Relaxed structures: Pm-3m YAg(100) on Pnma NiSi(001)

4 cells of YAg(100) on 3 of NiSi(001), with [011] along [100]; the film is strained by +0.1% and −2.2% in the plane and +1.3% along its normal. The learned potential PET-MAD placed the film on the substrate, for up to three pairs of terminations. DFT then relaxed up to 6 Å on each side of the interface, with the rest of the substrate held and the rest of the film rigid, and the same atoms of each slab alone.

The interface (16 Ag, 30 Ni, 30 Si and 16 Y atoms), relaxed in r2SCAN+rVV10:
92
Lattice="0 5.109 0 -9.9855 0 0 0 0 40.32" pbc="T T F"
Si -7.488 0.936 6.613
Si -4.159 0.936 6.613
Si -0.831 0.936 6.613
Ni -9.154 2.421 7.03
Ni -5.825 2.421 7.03
Ni -2.497 2.421 7.03
Ni -9.153 5.022 7.693
Ni -5.824 5.022 7.693
Ni -2.496 5.022 7.693
Si -7.489 3.463 8.168
Si -4.161 3.463 8.168
Si -0.832 3.463 8.168
Si -9.153 1.612 9.185
Si -5.825 1.612 9.185
Si -2.496 1.612 9.185
Ni -7.489 0.024 9.74
Ni -4.161 0.024 9.74
Ni -0.832 0.024 9.74
Ni -7.489 2.599 10.401
Ni -4.161 2.599 10.401
Ni -0.832 2.599 10.401
Si -9.153 4.193 10.997
Si -5.824 4.193 10.997
Si -2.496 4.193 10.997
Si -7.489 0.914 11.912
Si -4.161 0.914 11.912
Si -0.832 0.914 11.912
Ni -9.153 2.513 12.501
Ni -5.825 2.513 12.501
Ni -2.496 2.513 12.501
Ni -9.153 5.068 13.183
Ni -5.825 5.068 13.183
Ni -2.496 5.068 13.183
Si -7.489 3.469 13.772
Si -4.161 3.469 13.772
Si -0.832 3.469 13.772
Si -9.098 1.622 14.719
Si -2.553 1.622 14.719
Si -5.826 1.655 14.713
Ni -0.833 0.062 15.169
Ni -7.398 0.016 15.357
Ni -4.253 0.015 15.357
Ni -0.833 2.645 15.89
Ni -7.467 2.58 16.023
Ni -4.185 2.58 16.023
Si -9.15 4.172 16.534
Si -2.502 4.172 16.534
Si -5.826 4.168 16.785
Si -0.834 0.931 17.23
Si -7.512 0.967 17.662
Si -4.141 0.967 17.662
Ni -9.295 2.512 18.129
Ni -2.358 2.513 18.129
Ni -5.827 2.533 18.379
Ni -9.391 5.067 18.601
Ni -2.263 5.067 18.601
Ni -5.827 5.079 18.882
Si -7.749 3.747 19.376
Si -3.905 3.747 19.377
Si -0.834 1.362 19.683
Y -8.023 1.215 20.745
Y -3.631 1.215 20.745
Y -0.834 3.866 20.823
Y -5.827 3.703 21.435
Ag -0.834 1.315 22.598
Ag -8.459 3.757 22.824
Ag -3.196 3.757 22.822
Ag -5.827 1.171 23.084
Y -8.384 1.208 24.577
Y -3.271 1.208 24.577
Y -0.835 3.791 24.643
Y -5.828 3.754 24.797
Ag -5.828 1.207 26.493
Ag -0.835 1.207 26.493
Ag -8.324 3.761 26.493
Ag -3.331 3.761 26.493
Y -8.324 1.207 28.322
Y -3.331 1.207 28.322
Y -5.828 3.761 28.322
Y -0.835 3.761 28.322
Ag -5.827 1.211 30.125
Ag -0.834 1.211 30.125
Ag -8.323 3.766 30.125
Ag -3.33 3.766 30.125
Y -8.324 1.204 31.968
Y -3.331 1.204 31.968
Y -5.827 3.759 31.968
Y -0.834 3.759 31.968
Ag -5.826 1.21 33.714
Ag -0.833 1.21 33.714
Ag -8.322 3.764 33.714
Ag -3.33 3.764 33.714

The strained slab of Pm-3m YAg(100) alone (16 Ag and 16 Y atoms), relaxed in r2SCAN+rVV10:
32
Lattice="0 5.109 0 -9.9855 0 0 0 0 25.92" pbc="T T F"
Y -8.328 1.235 6.659
Y -3.335 1.235 6.659
Y -5.831 3.789 6.659
Y -0.838 3.789 6.659
Ag -5.83 1.235 8.309
Ag -0.837 1.235 8.309
Ag -8.326 3.79 8.309
Ag -3.334 3.79 8.309
Y -8.327 1.235 10.225
Y -3.334 1.235 10.225
Y -5.83 3.79 10.225
Y -0.837 3.79 10.225
Ag -5.831 1.235 12.046
Ag -0.838 1.235 12.046
Ag -8.327 3.789 12.046
Ag -3.334 3.789 12.046
Y -8.327 1.235 13.874
Y -3.334 1.235 13.874
Y -5.831 3.789 13.874
Y -0.838 3.789 13.874
Ag -5.83 1.239 15.678
Ag -0.837 1.239 15.678
Ag -8.326 3.794 15.678
Ag -3.333 3.794 15.678
Y -8.327 1.232 17.521
Y -3.334 1.232 17.521
Y -5.83 3.787 17.521
Y -0.837 3.787 17.521
Ag -5.829 1.238 19.266
Ag -0.836 1.238 19.266
Ag -8.325 3.792 19.266
Ag -3.333 3.792 19.266
